Relaxed crystal structures

TaWN (P4/nmm), relaxed in r2SCAN:
{"group": "P4/nmm", "origin": 2, "cell": {"a": 3.081, "c": 7.851}, "sites": [["W", "2c", 0.25, 0.25, 0.0991], ["Ta", "2c", 0.25, 0.25, 0.6658], ["N", "2c", 0.25, 0.25, 0.3779]]}

Ti4MoN5 (I4/m), relaxed in r2SCAN:
{"group": "I4/m", "cell": {"a": 6.712, "c": 4.255}, "sites": [["Mo", "2a", 0, 0, 0], ["Ti", "8h", 0.1981, 0.3907, 0], ["N", "2b", 0, 0, 0.5], ["N", "8h", 0.3091, 0.1034, 0]]}

Ti4WN5 (I4/m), relaxed in r2SCAN:
{"group": "I4/m", "cell": {"a": 6.716, "c": 4.25}, "sites": [["W", "2a", 0, 0, 0], ["Ti", "8h", 0.1968, 0.3916, 0], ["N", "2b", 0, 0, 0.5], ["N", "8h", 0.3063, 0.1025, 0]]}

Hf4MoN5 (I4/m), relaxed in r2SCAN:
{"group": "I4/m", "cell": {"a": 7.088, "c": 4.515}, "sites": [["Mo", "2a", 0, 0, 0], ["Hf", "8h", 0.202, 0.3914, 0], ["N", "2b", 0, 0, 0.5], ["N", "8h", 0.309, 0.1011, 0]]}

Sc3Ti4WN8 (R-3m), relaxed in r2SCAN:
{"group": "R-3m", "cell": {"a": 6.109, "c": 15.008}, "sites": [["W", "3a", 0, 0, 0], ["Sc", "9e", 0.5, 0, 0], ["Ti", "3b", 0, 0, 0.5], ["Ti", "9d", 0.5, 0, 0.5], ["N", "6c", 0, 0, 0.2456], ["N", "18h", 0.5013, 0.4987, 0.2465]]}

Sc3Ti4WN8 (C2/m), relaxed in r2SCAN:
{"group": "C2/m", "cell": {"a": 10.581, "b": 6.112, "c": 6.126, "beta": 125.12}, "sites": [["W", "2a", 0, 0, 0], ["Ti", "2b", 0, 0.5, 0], ["Ti", "4e", 0.25, 0.25, 0], ["Ti", "2c", 0, 0, 0.5], ["Sc", "2d", 0, 0.5, 0.5], ["Sc", "4f", 0.25, 0.25, 0.5], ["N", "8j", -0.004, 0.2478, 0.2437], ["N", "4i", 0.2477, 0, 0.2389], ["N", "4i", 0.75, 0, 0.2414]]}

Sc3Ti4WN8 (I4/mmm), relaxed in r2SCAN:
{"group": "I4/mmm", "cell": {"a": 6.125, "c": 8.652}, "sites": [["W", "2a", 0, 0, 0], ["Sc", "2b", 0, 0, 0.5], ["Sc", "4c", 0, 0.5, 0], ["Ti", "8f", 0.25, 0.25, 0.25], ["N", "8h", 0.2472, 0.2472, 0], ["N", "4e", 0, 0, 0.2481], ["N", "4d", 0, 0.5, 0.25]]}

Sc3Ti4WN8 (R-3m), no spin, relaxed in r2SCAN:
{"group": "R-3m", "cell": {"a": 6.109, "c": 15.008}, "sites": [["Sc", "9d", 0.5, 0, 0.5], ["Ti", "3a", 0, 0, 0], ["Ti", "9e", 0.5, 0, 0], ["W", "3b", 0, 0, 0.5], ["N", "6c", 0, 0, 0.2544], ["N", "18h", 0.1653, 0.8347, 0.5869]]}

Sc3Ti4WN8 (Cm), relaxed in r2SCAN:
{"group": "Cm", "cell": {"a": 10.561, "b": 6.138, "c": 5.314, "beta": 109.47}, "sites": [["Sc", "2a", 0, 0, 0], ["Sc", "4b", 0.2464, 0.2498, 0.9928], ["Ti", "2a", 0.4906, 0, 0.9883], ["Ti", "2a", 0.7463, 0, 0.4926], ["Ti", "4b", 0.4922, 0.242, 0.4956], ["W", "2a", 0.266, 0, 0.5026], ["N", "2a", 0.1224, 0, 0.7279], ["N", "2a", 0.3789, 0, 0.2364], ["N", "2a", 0.6175, 0, 0.7359], ["N", "2a", 0.8741, 0, 0.2617], ["N", "4b", 0.1251, 0.2556, 0.259], ["N", "4b", 0.3748, 0.2555, 0.7455]]}

Sc3Ti4ReN8 (Cm), relaxed in r2SCAN:
{"group": "Cm", "cell": {"a": 10.532, "b": 6.155, "c": 5.303, "beta": 109.79}, "sites": [["Sc", "2a", 0, 0, 0], ["Sc", "4b", 0.2442, 0.2489, 0.9837], ["Ti", "2a", 0.485, 0, 0.9562], ["Ti", "2a", 0.7421, 0, 0.4834], ["Ti", "4b", 0.4883, 0.2426, 0.4864], ["Re", "2a", 0.2645, 0, 0.4968], ["N", "2a", 0.1195, 0, 0.7178], ["N", "2a", 0.3796, 0, 0.2264], ["N", "2a", 0.6137, 0, 0.7272], ["N", "2a", 0.8709, 0, 0.2513], ["N", "4b", 0.1229, 0.2565, 0.2504], ["N", "4b", 0.3734, 0.2593, 0.7373]]}
